Relaxed structures from a DFT study of the etch step (*Si)2SiF2 + H2O(g) → (*Si)SiF2(OH) + *SiH (H2O breaking the Si-Si back bond; once the site has reacted with 1 HF) on Si(111), with one H on each top Si atom

They can include metastable forms and reference structures, such as a clean host or a free molecule. Learned potentials proposed many of the starting structures, and made any amorphous part.

A slab (F2H18Si54), relaxed in r2SCAN+rVV10 with the first 27 atoms held:
74
Lattice="11.531 0 0 -5.7655 9.9861 0 0 0 27.5" pbc="T T F"
H 1.922 1.11 6
H 5.765 1.11 6
H 9.609 1.11 6
H 0 4.438 6
H 3.844 4.438 6
H 7.687 4.438 6
H -1.922 7.767 6
H 1.922 7.767 6
H 5.766 7.767 6
Si 1.922 1.11 7.496
Si 5.765 1.11 7.496
Si 9.609 1.11 7.496
Si 0 4.438 7.496
Si 3.844 4.438 7.496
Si 7.687 4.438 7.496
Si -1.922 7.767 7.496
Si 1.922 7.767 7.496
Si 5.766 7.767 7.496
Si 0 0 8.28
Si 3.844 0 8.28
Si 7.687 0 8.28
Si -1.922 3.329 8.28
Si 1.922 3.329 8.28
Si 5.766 3.329 8.28
Si -3.844 6.657 8.28
Si 0 6.657 8.28
Si 3.844 6.657 8.28
Si 3.848 0.032 10.646
Si 1.914 3.324 10.646
Si 5.764 3.334 10.63
Si 9.602 3.318 10.629
Si 0.027 6.645 10.646
Si -3.788 6.69 10.584
Si 3.846 6.653 10.63
Si 1.911 9.979 10.63
Si 5.754 9.985 10.629
Si 5.831 5.586 11.295
Si -0.011 2.212 11.432
Si 7.676 2.211 11.417
Si -1.913 5.541 11.396
Si -3.844 8.888 11.396
Si -0.011 8.87 11.423
Si 3.832 8.87 11.417
Si 3.838 2.254 11.484
Si 1.948 5.524 11.482
Si 5.837 5.585 13.601
H 4.544 4.834 13.708
Si -1.999 5.527 13.735
Si -3.901 8.816 13.735
Si -0.036 2.198 13.786
Si 7.645 2.186 13.769
Si -0.043 8.85 13.774
Si 3.795 8.854 13.768
Si 3.783 2.154 13.864
Si 1.839 5.526 13.862
Si 1.851 1.008 14.543
Si 9.57 1.085 14.536
Si -0.119 4.426 14.542
Si 7.628 4.406 14.508
Si -1.974 7.735 14.518
Si 5.707 7.724 14.509
Si 5.738 1.07 14.568
Si 1.876 7.76 14.567
Si 3.279 4.11 15.086
H 1.83 0.93 16.032
H 9.568 1.084 16.03
H -0.198 4.447 16.031
H 7.596 4.471 15.999
F 4.407 4.761 16.03
H -1.984 7.728 16.013
H 5.748 7.666 15.999
H 5.788 1.052 16.061
H 1.886 7.811 16.061
F 2.312 3.554 16.254

A slab (F2H20OSi54), relaxed in r2SCAN+rVV10 with the first 27 atoms held:
77
Lattice="11.531 0 0 -5.7655 9.9861 0 0 0 27.5" pbc="T T F"
H 1.922 1.11 6
H 5.765 1.11 6
H 9.609 1.11 6
H 0 4.438 6
H 3.844 4.438 6
H 7.687 4.438 6
H -1.922 7.767 6
H 1.922 7.767 6
H 5.766 7.767 6
Si 1.922 1.11 7.496
Si 5.765 1.11 7.496
Si 9.609 1.11 7.496
Si 0 4.438 7.496
Si 3.844 4.438 7.496
Si 7.687 4.438 7.496
Si -1.922 7.767 7.496
Si 1.922 7.767 7.496
Si 5.766 7.767 7.496
Si 0 0 8.28
Si 3.844 0 8.28
Si 7.687 0 8.28
Si -1.922 3.329 8.28
Si 1.922 3.329 8.28
Si 5.766 3.329 8.28
Si -3.844 6.657 8.28
Si 0 6.657 8.28
Si 3.844 6.657 8.28
Si 3.847 0.033 10.648
Si 11.52 -0.001 10.629
Si 1.919 3.321 10.648
Si 5.76 3.331 10.632
Si 9.604 3.321 10.626
Si 0.026 6.645 10.643
Si -3.793 6.69 10.585
Si 3.845 6.654 10.63
Si 1.911 9.979 10.628
Si 5.827 5.582 11.299
Si -0.01 2.214 11.429
Si 7.679 2.213 11.407
Si -1.916 5.542 11.392
Si -3.844 8.889 11.399
Si -0.01 8.869 11.419
Si 3.833 8.871 11.417
Si 3.839 2.251 11.504
Si 1.947 5.524 11.476
Si 5.841 5.585 13.607
H 4.549 4.83 13.731
Si -1.999 5.533 13.73
Si -3.899 8.819 13.74
Si -0.034 2.199 13.782
Si 7.649 2.185 13.753
Si -0.04 8.851 13.767
Si 3.797 8.855 13.769
Si 3.791 2.144 13.896
Si 1.837 5.53 13.853
Si 9.572 1.089 14.53
Si -0.122 4.429 14.534
Si 7.633 4.402 14.503
Si -1.97 7.739 14.52
Si 5.709 7.726 14.512
Si 1.845 1.008 14.554
Si 5.76 1.063 14.575
Si 1.876 7.761 14.563
Si 3.28 4.121 15.077
H 1.79 0.929 16.041
H 9.558 1.093 16.025
H -0.209 4.455 16.022
H 7.603 4.46 15.995
H -1.976 7.729 16.014
H 5.747 7.668 16.002
H 5.871 1.019 16.058
F 4.388 4.763 16.055
H 1.883 7.808 16.057
F 2.27 3.61 16.252
H 3.224 2.434 17.565
O 3.945 1.802 17.661
H 4.626 2.285 18.137

A slab (F2H20OSi54), relaxed in r2SCAN+rVV10 with the first 27 atoms held:
77
Lattice="11.531 0 0 -5.7655 9.9861 0 0 0 27.5" pbc="T T F"
H 1.922 1.11 6
H 5.765 1.11 6
H 9.609 1.11 6
H 0 4.438 6
H 3.844 4.438 6
H 7.687 4.438 6
H -1.922 7.767 6
H 1.922 7.767 6
H 5.766 7.767 6
Si 1.922 1.11 7.496
Si 5.765 1.11 7.496
Si 9.609 1.11 7.496
Si 0 4.438 7.496
Si 3.844 4.438 7.496
Si 7.687 4.438 7.496
Si -1.922 7.767 7.496
Si 1.922 7.767 7.496
Si 5.766 7.767 7.496
Si 0 0 8.28
Si 3.844 0 8.28
Si 7.687 0 8.28
Si -1.922 3.329 8.28
Si 1.922 3.329 8.28
Si 5.766 3.329 8.28
Si -3.844 6.657 8.28
Si 0 6.657 8.28
Si 3.844 6.657 8.28
Si 3.846 0.03 10.642
Si 11.521 0 10.626
Si 1.914 3.33 10.648
Si 5.765 3.333 10.63
Si 9.603 3.319 10.629
Si 0.029 6.644 10.648
Si -3.79 6.686 10.586
Si 3.842 6.652 10.632
Si 1.911 9.98 10.628
Si 5.826 5.583 11.299
Si -0.009 2.213 11.431
Si 7.678 2.212 11.417
Si -1.912 5.541 11.399
Si -3.844 8.885 11.392
Si -0.012 8.871 11.417
Si 3.834 8.872 11.409
Si 3.837 2.252 11.476
Si 1.948 5.527 11.502
Si 5.84 5.588 13.608
H 4.545 4.838 13.733
Si -1.993 5.529 13.74
Si -3.898 8.812 13.729
Si -0.033 2.199 13.785
Si 7.647 2.188 13.769
Si -0.041 8.853 13.764
Si 3.794 8.858 13.755
Si 3.785 2.147 13.852
Si 1.84 5.54 13.893
Si 1.852 1.002 14.535
Si 9.573 1.084 14.532
Si 7.633 4.407 14.511
Si -1.969 7.738 14.518
Si 5.705 7.732 14.504
Si 5.74 1.07 14.563
Si -0.116 4.424 14.553
Si 1.878 7.782 14.576
Si 3.292 4.102 15.075
H 1.834 0.915 16.023
H 9.569 1.068 16.028
H -0.209 4.424 16.041
H 7.601 4.469 16.002
H -1.982 7.739 16.013
H 5.744 7.677 15.995
H 5.782 1.051 16.056
F 4.412 4.72 16.055
H 1.885 7.893 16.059
F 2.335 3.489 16.246
H 1.918 4.937 17.593
O 1.934 5.892 17.72
H 2.815 6.069 18.06

A slab (F2H20OSi54), relaxed in r2SCAN+rVV10 with the first 27 atoms held:
77
Lattice="11.531 0 0 -5.7655 9.9861 0 0 0 27.5" pbc="T T F"
H 1.922 1.11 6
H 5.765 1.11 6
H 9.609 1.11 6
H 0 4.438 6
H 3.844 4.438 6
H 7.687 4.438 6
H -1.922 7.767 6
H 1.922 7.767 6
H 5.766 7.767 6
Si 1.922 1.11 7.496
Si 5.765 1.11 7.496
Si 9.609 1.11 7.496
Si 0 4.438 7.496
Si 3.844 4.438 7.496
Si 7.687 4.438 7.496
Si -1.922 7.767 7.496
Si 1.922 7.767 7.496
Si 5.766 7.767 7.496
Si 0 0 8.28
Si 3.844 0 8.28
Si 7.687 0 8.28
Si -1.922 3.329 8.28
Si 1.922 3.329 8.28
Si 5.766 3.329 8.28
Si -3.844 6.657 8.28
Si 0 6.657 8.28
Si 3.844 6.657 8.28
Si 3.848 0.033 10.647
Si 11.52 -0.001 10.629
Si 1.918 3.322 10.647
Si 5.762 3.332 10.632
Si 9.603 3.319 10.627
Si 0.025 6.645 10.643
Si -3.793 6.69 10.586
Si 3.845 6.654 10.63
Si 1.911 9.98 10.629
Si 5.827 5.583 11.302
Si -0.01 2.213 11.429
Si 7.678 2.212 11.413
Si -1.915 5.541 11.393
Si -3.843 8.889 11.396
Si -0.01 8.869 11.419
Si 3.833 8.871 11.416
Si 3.839 2.252 11.497
Si 1.947 5.525 11.476
Si 5.841 5.588 13.611
H 4.547 4.838 13.737
Si -2.001 5.531 13.73
Si -3.895 8.82 13.735
Si -0.034 2.199 13.783
Si 7.646 2.184 13.761
Si -0.04 8.852 13.767
Si 3.797 8.856 13.767
Si 3.794 2.147 13.885
Si 1.836 5.531 13.853
Si 1.851 1.01 14.548
Si 9.572 1.088 14.532
Si -0.122 4.429 14.535
Si 7.633 4.403 14.507
Si -1.969 7.737 14.518
Si 5.712 7.733 14.509
Si 5.753 1.063 14.579
Si 1.877 7.762 14.563
Si 3.278 4.119 15.075
H 1.807 0.928 16.036
H 9.567 1.089 16.027
H -0.205 4.453 16.024
H 7.607 4.467 15.999
H -1.978 7.73 16.012
H 5.754 7.689 15.999
H 5.834 1.025 16.065
F 4.379 4.767 16.059
H 1.885 7.809 16.057
F 2.272 3.59 16.244
H 3.306 2.508 17.653
O 4.146 2.08 17.848
H 4.731 2.81 18.068

A slab (F2H20OSi54), relaxed in r2SCAN+rVV10 with the first 27 atoms held:
77
Lattice="11.531 0 0 -5.7655 9.9861 0 0 0 27.5" pbc="T T F"
H 1.922 1.11 6
H 5.765 1.11 6
H 9.609 1.11 6
H 0 4.438 6
H 3.844 4.438 6
H 7.687 4.438 6
H -1.922 7.767 6
H 1.922 7.767 6
H 5.766 7.767 6
Si 1.922 1.11 7.496
Si 5.765 1.11 7.496
Si 9.609 1.11 7.496
Si 0 4.438 7.496
Si 3.844 4.438 7.496
Si 7.687 4.438 7.496
Si -1.922 7.767 7.496
Si 1.922 7.767 7.496
Si 5.766 7.767 7.496
Si 0 0 8.28
Si 3.844 0 8.28
Si 7.687 0 8.28
Si -1.922 3.329 8.28
Si 1.922 3.329 8.28
Si 5.766 3.329 8.28
Si -3.844 6.657 8.28
Si 0 6.657 8.28
Si 3.844 6.657 8.28
Si 7.684 0.007 10.629
Si 11.518 0.005 10.623
Si 1.928 3.326 10.643
Si 5.758 3.33 10.627
Si 9.6 3.336 10.625
Si -3.836 6.666 10.61
Si -1.919 9.943 10.592
Si 0.058 6.627 10.673
Si 3.846 6.657 10.652
Si 3.843 2.16 11.338
Si -0.009 2.225 11.404
Si 7.678 2.228 11.414
Si -1.917 5.562 11.392
Si 5.785 5.56 11.402
Si -3.853 8.884 11.388
Si 0.002 8.868 11.404
Si 3.835 8.882 11.424
Si 1.99 5.508 11.576
Si -0.049 2.244 13.748
Si 3.774 2.157 13.653
Si -2.001 5.605 13.727
Si 5.831 5.672 13.741
Si -3.876 8.929 13.726
Si -0.067 8.966 13.744
Si 7.649 2.26 13.765
Si 3.802 8.903 13.775
H 3.651 3.603 13.898
Si 1.834 5.612 14.023
H 4.582 5.025 14.191
Si 1.871 1.136 14.507
Si 9.563 1.139 14.525
Si 5.707 1.189 14.522
Si -0.148 4.461 14.516
Si 7.658 4.474 14.536
Si -1.966 7.82 14.508
Si 5.763 7.858 14.536
Si 1.824 7.899 14.565
H 1.909 1.12 16
H 9.584 1.144 16.02
H 5.684 1.168 16.015
H -0.332 4.348 16.003
H 7.694 4.485 16.03
H -1.965 7.803 16.003
H 5.856 7.903 16.021
Si 2.918 5.103 16.07
H 1.83 8.028 16.053
F 3.545 3.658 16.3
F 4.084 6.113 16.446
H 0.953 4.988 17.153
O 1.828 5.375 17.242

A slab (F2H20OSi54), relaxed in r2SCAN+rVV10 with the first 27 atoms held:
77
Lattice="11.531 0 0 -5.7655 9.9861 0 0 0 27.5" pbc="T T F"
H 1.922 1.11 6
H 5.765 1.11 6
H 9.609 1.11 6
H 0 4.438 6
H 3.844 4.438 6
H 7.687 4.438 6
H -1.922 7.767 6
H 1.922 7.767 6
H 5.766 7.767 6
Si 1.922 1.11 7.496
Si 5.765 1.11 7.496
Si 9.609 1.11 7.496
Si 0 4.438 7.496
Si 3.844 4.438 7.496
Si 7.687 4.438 7.496
Si -1.922 7.767 7.496
Si 1.922 7.767 7.496
Si 5.766 7.767 7.496
Si 0 0 8.28
Si 3.844 0 8.28
Si 7.687 0 8.28
Si -1.922 3.329 8.28
Si 1.922 3.329 8.28
Si 5.766 3.329 8.28
Si -3.844 6.657 8.28
Si 0 6.657 8.28
Si 3.844 6.657 8.28
Si 7.675 0.004 10.626
Si 11.519 0.008 10.623
Si 5.76 3.33 10.626
Si 9.601 3.329 10.629
Si -3.807 6.675 10.594
Si 3.846 6.654 10.642
Si -1.923 9.972 10.61
Si 1.925 3.326 10.65
Si 0.057 6.623 10.674
Si 5.811 5.574 11.334
Si -0.009 2.224 11.421
Si 3.842 2.193 11.4
Si 7.676 2.223 11.416
Si -1.913 5.551 11.404
Si -3.855 8.882 11.389
Si -0.008 8.865 11.401
Si 3.832 8.882 11.401
Si 1.99 5.507 11.575
Si 5.79 5.636 13.648
Si 3.773 2.109 13.739
Si -2.029 5.565 13.743
Si -3.889 8.888 13.73
Si -0.079 8.92 13.739
Si 3.782 8.908 13.744
Si -0.045 2.244 13.771
Si 7.633 2.235 13.767
H 4.478 5.032 13.933
Si 1.819 5.6 14.016
H 3.709 3.519 14.175
Si 1.844 1.079 14.536
Si 5.719 1.123 14.542
Si 9.562 1.135 14.524
Si 7.596 4.453 14.523
Si -1.981 7.78 14.515
Si 5.719 7.809 14.471
Si 1.828 7.882 14.548
Si -0.16 4.458 14.56
H 1.85 0.978 16.022
H 5.725 1.093 16.035
H 9.571 1.113 16.019
H -0.27 4.382 16.047
H 7.598 4.489 16.015
H -1.978 7.784 16.009
H 5.737 7.764 15.975
H 1.857 8.052 16.03
Si 2.807 4.938 16.07
F 2.571 3.41 16.433
O 4.35 5.198 16.498
H 4.7 6.094 16.503
F 1.869 5.721 17.093

A slab (F2H20OSi54), relaxed in r2SCAN+rVV10 with the first 27 atoms held:
77
Lattice="11.531 0 0 -5.7655 9.9861 0 0 0 27.5" pbc="T T F"
H 1.922 1.11 6
H 5.765 1.11 6
H 9.609 1.11 6
H 0 4.438 6
H 3.844 4.438 6
H 7.687 4.438 6
H -1.922 7.767 6
H 1.922 7.767 6
H 5.766 7.767 6
Si 1.922 1.11 7.496
Si 5.765 1.11 7.496
Si 9.609 1.11 7.496
Si 0 4.438 7.496
Si 3.844 4.438 7.496
Si 7.687 4.438 7.496
Si -1.922 7.767 7.496
Si 1.922 7.767 7.496
Si 5.766 7.767 7.496
Si 0 0 8.28
Si 3.844 0 8.28
Si 7.687 0 8.28
Si -1.922 3.329 8.28
Si 1.922 3.329 8.28
Si 5.766 3.329 8.28
Si -3.844 6.657 8.28
Si 0 6.657 8.28
Si 3.844 6.657 8.28
Si 7.676 0.004 10.625
Si 11.52 0.009 10.624
Si 5.76 3.334 10.627
Si 9.601 3.328 10.629
Si -3.805 6.676 10.592
Si 3.849 6.654 10.643
Si -1.926 9.975 10.61
Si 1.923 3.327 10.652
Si 0.055 6.622 10.673
Si 5.817 5.578 11.337
Si -0.01 2.224 11.426
Si 3.842 2.196 11.403
Si 7.674 2.222 11.415
Si -1.913 5.55 11.405
Si -3.855 8.881 11.389
Si -0.01 8.865 11.392
Si 3.833 8.882 11.403
Si 1.991 5.508 11.576
Si 3.767 2.097 13.743
Si -2.032 5.561 13.744
Si 5.784 5.638 13.651
Si -3.907 8.876 13.727
Si -0.09 8.916 13.728
Si 3.797 8.908 13.747
Si -0.044 2.243 13.777
Si 7.631 2.232 13.765
H 4.47 5.018 13.892
Si 1.826 5.592 14.023
H 3.703 3.501 14.196
Si 1.839 1.063 14.537
Si 5.719 1.116 14.537
Si 9.56 1.135 14.526
Si 7.589 4.449 14.522
Si -1.99 7.778 14.509
Si 5.715 7.795 14.507
Si 1.828 7.884 14.515
Si -0.161 4.458 14.566
H 1.847 0.957 16.022
H 5.726 1.08 16.031
H 9.565 1.111 16.021
H 7.594 4.48 16.015
H -1.975 7.786 16.004
H 5.745 7.767 16
H 1.837 8.101 16.002
H -0.269 4.393 16.054
Si 2.813 4.895 16.065
F 4.384 5.026 16.291
F 2.481 3.389 16.445
H 1.956 6.678 17.126
O 2.064 5.73 17.238

A slab (F2H20OSi54), relaxed in r2SCAN+rVV10 with the first 27 atoms held:
77
Lattice="11.531 0 0 -5.7655 9.9861 0 0 0 27.5" pbc="T T F"
H 1.922 1.11 6
H 5.766 1.11 6
H 9.609 1.11 6
H 0 4.438 6
H 3.844 4.438 6
H 7.687 4.438 6
H -1.922 7.767 6
H 1.922 7.767 6
H 5.766 7.767 6
Si 1.922 1.11 7.496
Si 5.766 1.11 7.496
Si 9.609 1.11 7.496
Si 0 4.438 7.496
Si 3.844 4.438 7.496
Si 7.687 4.438 7.496
Si -1.922 7.767 7.496
Si 1.922 7.767 7.496
Si 5.766 7.767 7.496
Si 0 0 8.28
Si 3.844 0 8.28
Si 7.687 0 8.28
Si -1.922 3.329 8.28
Si 1.922 3.329 8.28
Si 5.766 3.329 8.28
Si -3.844 6.658 8.28
Si 0 6.658 8.28
Si 3.844 6.658 8.28
Si 7.683 0.008 10.628
Si 11.518 0.008 10.623
Si 1.928 3.324 10.643
Si 5.756 3.329 10.627
Si 9.602 3.337 10.626
Si -3.835 6.663 10.61
Si 3.849 6.66 10.65
Si -1.921 9.944 10.591
Si 0.056 6.629 10.672
Si 3.841 2.159 11.345
Si -0.009 2.227 11.409
Si 7.678 2.23 11.414
Si -1.915 5.561 11.398
Si 5.784 5.558 11.403
Si -3.855 8.881 11.382
Si 0.001 8.871 11.403
Si 3.835 8.885 11.423
Si 1.992 5.511 11.563
Si 3.763 2.163 13.663
Si -1.987 5.601 13.735
Si 5.834 5.667 13.743
Si -3.879 8.923 13.716
Si -0.076 8.976 13.742
Si -0.048 2.254 13.755
Si 7.65 2.264 13.764
Si 3.801 8.907 13.773
H 3.626 3.611 13.895
Si 1.816 5.627 13.997
H 4.596 5.004 14.204
Si 1.864 1.125 14.505
Si 9.565 1.143 14.524
Si 5.703 1.2 14.52
Si -0.14 4.463 14.549
Si 7.666 4.477 14.536
Si -1.97 7.82 14.506
Si 5.76 7.856 14.531
Si 1.818 7.909 14.556
H 1.895 1.077 15.997
H 9.58 1.143 16.019
H 5.686 1.171 16.014
H -0.271 4.375 16.033
H 7.694 4.484 16.03
Si 2.907 5.114 16.022
H -1.973 7.815 16.001
H 5.859 7.906 16.016
H 1.824 8.022 16.045
O 3.409 3.596 16.339
F 4.067 6.132 16.422
F 1.79 5.449 17.115
H 3.352 3.305 17.254
